Relaxed structures: amorphous Ti50La42Hf8 oxide

A learned potential made each cell by melting and quenching, and DFT then relaxed it at 0 K.

A cell of the glass, with its volume free (Hf3La16O66Ti18), relaxed in r2SCAN+rVV10:
103
Lattice="11.1896 0 0 0 11.1896 0 0 0 11.1896" pbc="T T T"
O 1.102 3.972 0.376
Ti 8.243 6.061 0.389
Hf 7.281 9.07 0.361
O 9.144 9.936 0.448
O 5.327 8.201 0.523
O 5.981 2.819 0.707
Ti 4.833 4.352 0.791
La 2.938 9.233 0.76
O 3.563 0.259 0.912
O 6.542 5.493 0.886
O 3.997 6.095 1.12
O 6.75 10.911 1.06
La 1.75 1.468 1.408
O 9.673 5.399 1.415
O 8.746 2.531 1.547
O 3.423 3.427 1.545
O 0.214 10.722 1.527
O 0.858 8.032 1.62
La 1.564 5.679 1.946
O 7.525 7.729 1.964
Ti 7.169 3.128 2.14
La 8.879 0.174 2.306
Hf 5.636 6.868 2.27
La 5.134 0.121 2.74
O 5.285 4.656 2.835
Ti 0.522 9.283 2.817
O 0.008 3.614 2.896
O 4.113 8.097 2.955
O 2.27 10.102 3.072
O 6.859 1.717 3.195
Ti 9.594 4.752 3.282
O 7.754 4.403 3.38
O 3.347 1.623 3.537
Ti 3.846 3.503 3.5
O 10.021 9.586 3.619
O 2.667 4.705 3.899
O 6.838 9.942 3.916
O 0.847 0.936 4.064
O 9.987 6.24 4.088
O 1.318 8.017 4.148
O 6.304 6.741 4.215
O 9.54 1.257 4.331
Ti 11.002 2.526 4.376
La 8.424 7.981 4.398
Ti 3.167 8.709 4.369
Ti 2.448 0.261 4.748
O 4.136 10.328 4.774
O 5.135 3.306 4.928
O 9.67 3.759 4.952
Ti 5.992 5.055 4.984
La 7.75 2.332 5.474
O 1.619 9.982 5.746
Ti 6.374 10.194 5.701
O 3.216 7.634 5.828
O 0.677 3.027 5.866
La 10.353 10.772 5.886
O 6.125 0.734 6.017
O 7.317 4.584 6.075
Ti 1.025 7.999 6.081
O 10.434 8.296 6.213
O 8.108 9.709 6.225
O 2.669 1.166 6.3
O 1.198 6.171 6.285
O 4.921 5.488 6.413
Ti 3.098 5.854 6.751
La 10.45 5.076 6.878
O 5.554 9.057 6.914
O 9.16 1.339 7.098
La 4.534 2.335 7.117
O 2.653 4.062 7.194
Ti 1.321 2.286 7.462
O 0.495 0.661 7.628
O 8.683 6.35 7.593
O 1.36 8.442 7.926
La 2.46 10.559 8.288
La 6.784 5.203 8.386
La 8.853 8.458 8.418
O 6.217 2.875 8.465
O 11.135 3.083 8.545
O 3.215 6.331 8.458
O 4.845 11.149 8.615
Ti 9.984 1.229 8.719
Ti 5.423 9.317 8.687
O 2.607 2.044 8.802
O 0.335 5.879 9.004
O 5.856 7.313 9.043
O 9.902 10.593 8.998
Ti 0.932 7.515 9.483
La 2.181 4.373 9.571
O 3.824 8.864 9.566
O 6.968 9.819 9.613
O 8.652 1.891 9.764
O 10.659 8.357 10.044
La 6.483 1.166 10.054
O 4.577 4.792 10.185
O 8.395 4.873 10.247
Hf 4.301 6.912 10.24
O 1.432 9.983 10.338
O 8.164 7.521 10.532
O 11.036 1.069 10.656
O 2.212 6.943 10.765
Ti 10.817 10.354 10.761
La 10.096 3.439 10.978

A cell of the glass, with its volume free (Hf3La14O63Ti18), relaxed in r2SCAN+rVV10:
98
Lattice="10.952 0 0 0 10.952 0 0 0 10.952" pbc="T T T"
Ti 6.547 8.461 0.45
La 10.379 8.623 0.369
Ti 2.706 9.605 0.442
O 1.089 10.582 0.506
Ti 10.756 3.491 0.761
La 7.998 0.567 1.048
O 4.825 1.996 1.002
O 5.839 5.088 1.213
Ti 6.132 3.214 1.318
O 7.977 7.362 1.301
O 1.705 8.154 1.451
Ti 1.33 6.293 1.668
O 5.392 7.658 1.685
O 10.225 1.985 1.793
Ti 0.689 0.61 2.019
O 0.618 4.511 2.026
O 8.693 4.776 1.975
O 10.463 6.93 1.998
O 3.516 9.925 2.001
O 9.796 10.289 1.982
O 3.158 5.882 2.154
O 2.14 1.648 2.298
O 6.577 9.99 2.519
O 7.085 2.198 2.554
Ti 8.806 6.453 2.733
La 4.662 0.712 2.954
Hf 5.067 5.952 2.977
O 4.945 3.683 3.177
La 2.38 3.794 3.463
O 0.823 10.476 3.523
Ti 6.602 8.506 3.557
O 6.933 6.493 3.693
La 8.982 3.222 3.764
O 8.564 8.386 3.823
La 2.416 8.619 3.832
O 1.175 6.42 4.049
Hf 9.789 9.984 3.992
O 4.762 7.841 4.08
O 8.88 0.701 4.409
O 9.378 5.612 4.423
O 0.269 3.744 4.777
O 4.154 5.271 4.763
O 3.813 10.12 4.993
O 5.265 1.697 5.146
Ti 5.313 3.556 5.061
O 7.058 3.938 5.15
O 2.704 2.597 5.33
Ti 0.168 5.563 5.253
O 6.48 9.259 5.298
O 10.691 9.351 5.765
Ti 4.846 8.542 5.966
La 7.154 0.597 6.057
La 7.677 6.255 6.204
O 3.016 7.674 6.197
O 0.782 1.092 6.447
O 1.802 5.094 6.409
Ti 1.167 2.943 6.518
La 3.261 0.709 6.607
Ti 3.569 5.84 6.566
O 5.425 6.93 6.562
O 10.154 6.265 6.788
O 4.787 4.169 6.867
Ti 0.059 10.477 7.114
O 9.234 0.343 7.341
O 10.581 3.577 7.378
O 6.941 2.319 7.643
O 8.366 8.214 7.636
O 4.357 9.399 7.692
O 1.805 9.919 7.655
O 2.16 2.889 8.036
Ti 10.062 7.632 8.068
Ti 2.612 8.275 8.14
O 6.654 10.479 8.096
O 1.046 7.434 8.235
Ti 5.843 3.658 8.284
O 7.229 4.853 8.336
O 3.36 6.214 8.354
O 4.675 1.249 8.496
La 8.959 2.583 8.702
O 10.42 9.43 8.745
La 0.879 5.062 8.829
Hf 8.427 10.034 8.837
Ti 5.046 10.512 9.115
O 9.793 6.817 9.632
O 4.759 3.997 9.74
O 8.965 0.716 9.968
O 3.092 8.329 9.991
O 6.195 7.325 10.097
La 3.211 2.172 10.194
O 3.413 10.833 10.201
O 9.845 4.205 10.287
La 7.869 5.516 10.625
La 4.131 6.212 10.64
O 1.111 2.979 10.681
O 8.239 9.29 10.703
O 5.88 10.141 10.729
O 7.289 3.014 10.87
O 1.629 5.918 10.902

A cell of the glass, with its volume free (Hf3La16O66Ti18), relaxed in r2SCAN+rVV10:
103
Lattice="11.2637 0 0 0 11.2637 0 0 0 11.2637" pbc="T T T"
O 11.215 7.521 0.145
O 9.015 9.221 0.256
O 3.495 9.738 0.298
La 3.828 1.406 0.412
Ti 6.345 4.306 0.435
La 3.08 5.07 0.511
O 7.481 0.554 0.69
O 11.139 1.219 0.661
Ti 7.46 9.957 0.691
Ti 4.194 8.256 0.914
O 6.085 8.512 0.872
La 9.083 2.624 1.236
O 8.072 4.787 1.174
O 5.373 5.424 1.611
Ti 10.103 8.148 1.605
O 2.742 7.137 1.716
O 8.419 7.294 1.719
O 11.096 9.861 1.675
O 2.167 0.071 1.993
O 6.445 2.767 1.999
Ti 0.444 0.321 2.251
O 4.867 0.361 2.411
O 2.994 4.135 2.612
Ti 8.924 5.572 2.573
O 10.692 6.623 2.608
Hf 6.774 0.907 2.723
O 7.448 10.103 2.716
O 4.362 8.706 2.795
O 9.927 4.067 2.869
O 8.898 0.967 3.001
O 0.728 1.947 3.278
La 6.567 7.859 3.34
Ti 2.905 7.421 3.5
Hf 3.517 10.495 3.45
La 5.142 4.199 3.556
O 9.699 8.702 3.596
La 0.871 4.28 3.732
O 7.505 5.619 3.762
Ti 9.249 10.555 3.799
O 2.122 9.061 3.969
O 11.086 11.105 4.163
O 4.35 6.512 4.312
O 1.43 6.612 4.299
Ti 10.974 7.442 4.465
O 6.537 1.514 4.634
O 2.632 0.642 4.819
Ti 0.908 1.23 5.005
O 4.488 10.072 5.126
O 10.132 6.099 5.196
O 8.487 10.763 5.346
O 2.921 4.509 5.531
O 8.697 3.132 5.631
O 6.818 7.709 5.631
O 0.678 2.879 5.743
O 11.201 8.606 5.921
Ti 7.991 1.619 5.952
O 5.675 4.779 6.071
La 8.059 5.431 6.1
Ti 4.064 5.703 6.111
La 4.882 0.786 6.228
La 2.152 9.336 6.374
O 3.019 7.207 6.748
O 0.825 0.415 7.021
Ti 6.437 8.584 7.166
O 9.174 0.788 7.306
O 6.756 1.942 7.295
La 9.668 9.458 7.337
O 6.303 10.369 7.438
La 1.549 4.23 7.548
O 3.376 10.939 7.569
O 3.377 2.365 7.706
O 7.966 8.029 8.022
O 3.82 5.178 8.058
O 7.903 4.465 8.218
Ti 2.309 1.024 8.255
Ti 10.643 1.122 8.279
O 5.191 7.913 8.328
O 10.674 4.857 8.51
La 5.557 3.658 8.662
O 0.883 2.314 8.793
Hf 3.254 7.036 8.822
O 10.884 7.973 8.834
O 2.375 8.827 8.918
O 10.607 10.842 9.174
Ti 9.159 4.227 9.447
La 4.561 10.09 9.417
La 7.515 0.876 9.451
O 9.776 2.223 9.526
O 1.644 5.966 9.562
O 5.229 1.066 9.708
Ti 11.018 6.499 9.773
O 2.363 0.38 9.96
O 6.229 5.394 10.227
O 9.232 5.958 10.207
O 6.884 9.936 10.165
La 7.351 7.341 10.296
O 7.581 3.125 10.506
La 0.844 9.632 10.606
Ti 0.444 2.545 10.715
O 4.082 7.155 10.675
O 4.738 3.471 11.052
O 10.756 3.94 11.195
O 2.081 2.961 11.256

A cell of the glass, with its volume free (Hf2La16O64Ti18), relaxed in r2SCAN+rVV10:
100
Lattice="11.0644 0 0 0 11.0644 0 0 0 11.0644" pbc="T T T"
O 7.47 0.684 0.008
O 4.889 0.903 0.005
O 2.84 8.265 0.059
Ti 3.233 1.963 0.481
O 4.627 6.396 0.531
O 0.405 9.053 0.521
O 10.042 1.76 0.936
O 10.746 6.405 0.864
O 8.654 8.037 0.922
Ti 8.766 6.115 0.965
O 2.588 0.174 1.087
La 0.384 3.971 1.072
Ti 6.224 1.315 1.188
O 6.844 3.059 1.226
O 9.208 4.306 1.598
Ti 3.504 7.488 1.607
O 2.386 2.997 1.761
La 6.591 8.427 1.902
La 4.662 4.426 1.982
O 7.237 5.838 2.121
O 4.486 1.85 2.23
O 4.05 9.163 2.211
O 9.171 10.545 2.418
O 6.096 10.913 2.435
Ti 4.073 11.026 2.376
Ti 9.738 1.189 2.616
O 1.984 7.046 2.624
La 10.536 8.436 2.663
Ti 7.825 3.995 2.892
O 4.716 6.942 3.01
O 8.47 2.261 3.499
O 0.163 1.133 3.622
O 6.145 3.877 3.627
O 0.681 4.21 3.61
O 8.351 7.777 3.801
O 3.439 0.038 3.985
Ti 1.507 5.764 3.977
La 2.346 2.403 4.174
O 3.166 4.828 4.164
O 10.749 6.685 4.231
O 8.398 4.963 4.507
La 6.108 5.984 4.624
La 3.316 8.694 4.637
O 0.659 9.473 4.568
La 7.114 0.041 4.75
O 5.765 9.161 4.908
Ti 9.146 6.805 5.094
Ti 0.084 11.035 5.29
O 9.264 0.341 5.617
O 1.895 6.691 5.571
O 1.41 1.064 5.828
O 6.723 1.967 5.853
La 8.825 3.159 6.1
O 4.626 7.243 6.088
O 3.516 2.826 6.315
O 7.29 7.087 6.333
O 9.509 8.172 6.306
O 5.724 4.471 6.581
Ti 6.058 8.44 6.572
La 3.37 5.282 6.702
O 2.554 9.419 6.738
Ti 5.157 2.146 6.847
O 9.953 5.414 6.881
La 0.524 8.04 7.012
O 7.273 9.91 7.016
O 4.827 0.454 7.18
O 10.993 10.486 7.17
O 10.762 2.859 7.387
Ti 9.079 10.395 7.516
La 1.436 1.278 8.081
O 7.974 4.087 8.23
Ti 11.002 4.493 8.223
O 5.056 8.853 8.237
O 1.803 4.36 8.257
Ti 6.172 4.457 8.282
Ti 3.118 9.103 8.358
La 8.633 6.824 8.466
O 5.757 2.596 8.584
O 8.722 0.652 8.658
O 3.132 7.225 8.68
O 6.37 6.342 8.787
O 4.348 4.966 8.94
O 9.252 9.104 8.881
O 0.028 6.506 8.963
O 1.324 8.885 9.189
La 5.912 10.932 9.184
O 3.133 10.662 9.409
Hf 4.917 7.236 9.77
O 10.514 3.921 9.878
Ti 2.932 4.272 9.857
O 0.533 0.228 10.11
O 2.131 2.526 10.145
La 8.452 2.987 10.383
O 8.229 5.539 10.488
Hf 1.013 7.234 10.536
O 5.932 8.724 10.714
Ti 1.756 10.174 10.725
La 9.478 10.398 10.813
O 2.055 5.453 10.942
O 4.23 3.487 11.001
